Relaxed surfaces of BiInS2 (R-3m)

Miller indices refer to the conventional cell with roughly a = 4.1 Å, c = 21.1 Å. A slab's termination, or an adsorbate's site, needn't be the most stable one. Unless it was free, the lattice is the bulk crystal's, which may come from another functional.

A (0001) slab (4 Bi, 4 In and 8 S atoms), relaxed in r2SCAN:
16
Lattice="4.115 0 0 0 7.1273 0 0 0 28.7825" pbc="T T F"
In 0 0.097 7.425
S 2.057 6.107 9.129
S 0 2.276 9.245
Bi 2.057 1.22 10.743
Bi 0 4.789 10.783
S 2.057 3.7 12.297
S 0 7.021 12.403
In 2.057 5.963 14.269
In 0 2.352 14.513
S 2.057 1.294 16.379
S 0 4.615 16.485
Bi 2.057 3.526 17.999
Bi 0 7.095 18.039
S 2.057 6.039 19.537
S 0 2.208 19.654
In 2.057 1.091 21.357

A (0001) slab (2 Bi, 2 In and 4 S atoms), relaxed in r2SCAN with the first 3 atoms held:
8
Lattice="4.115 0 0 -2.0575 3.5637 0 0 0 26.7949" pbc="T T F"
Bi 2.057 1.188 10.811
S 0 0 12.404
In 0 2.376 14.391
In 0 0 7.335
S 0 2.376 8.979
S 2.057 1.188 15.955
Bi 0 0 17.835
S 0 2.376 19.195

A (10-17) slab (14 Bi, 14 In and 28 S atoms), relaxed in r2SCAN:
56
Lattice="8.2299 0 0 -2.0575 10.9739 0 0 0 30.7388" pbc="T T F"
In -0.006 6.89 7.379
S 1.908 4.893 8.041
S 6.304 4.886 8.08
Bi -0.004 2.988 8.537
Bi 4.103 2.764 8.552
S 2.154 1.02 9.059
S 6.064 1.04 9.08
In 2.056 9.842 9.385
In 6.138 9.724 9.606
S -0.054 7.544 10.219
S 4.161 7.526 10.222
Bi 2.074 5.669 10.6
Bi 6.15 5.676 10.631
S 4.068 3.694 10.987
S 0.041 3.633 11.055
In 2.063 1.475 11.882
In 6.159 1.505 11.907
S 6.144 10.234 12.522
S 2.077 10.213 12.563
Bi 4.111 8.294 13.019
Bi 0.004 8.265 13.088
S 2.027 6.35 13.561
S 6.197 6.356 13.622
In 4.126 4.101 14.219
In -0.009 4.163 14.182
S 2.07 1.937 15.045
S 6.159 1.923 15.062
Bi 2.074 10.968 15.348
Bi 8.213 0.006 15.391
S -0.013 9.037 15.694
S 4.128 9.05 15.677
In 6.161 6.873 16.52
In 2.066 6.811 16.557
S 4.091 4.618 17.117
S 0.03 4.624 17.177
Bi 2.054 2.709 17.651
Bi 6.177 2.68 17.72
S 4.144 0.74 18.217
S -0.019 0.761 18.175
In 4.128 9.469 18.831
In -0.006 9.499 18.856
S 2.017 7.341 19.684
S 6.219 7.28 19.751
Bi -0.017 5.304 20.139
Bi 4.137 5.298 20.108
S 2.112 3.43 20.52
S 6.127 3.448 20.517
In 4.149 1.25 21.133
In 0.002 1.132 21.354
S 4.223 9.934 21.659
S -0.097 9.954 21.68
Bi 2.061 7.986 22.202
Bi 6.185 8.21 22.187
S 0.149 6.08 22.697
S 3.983 6.088 22.659
In 2.063 4.084 23.36
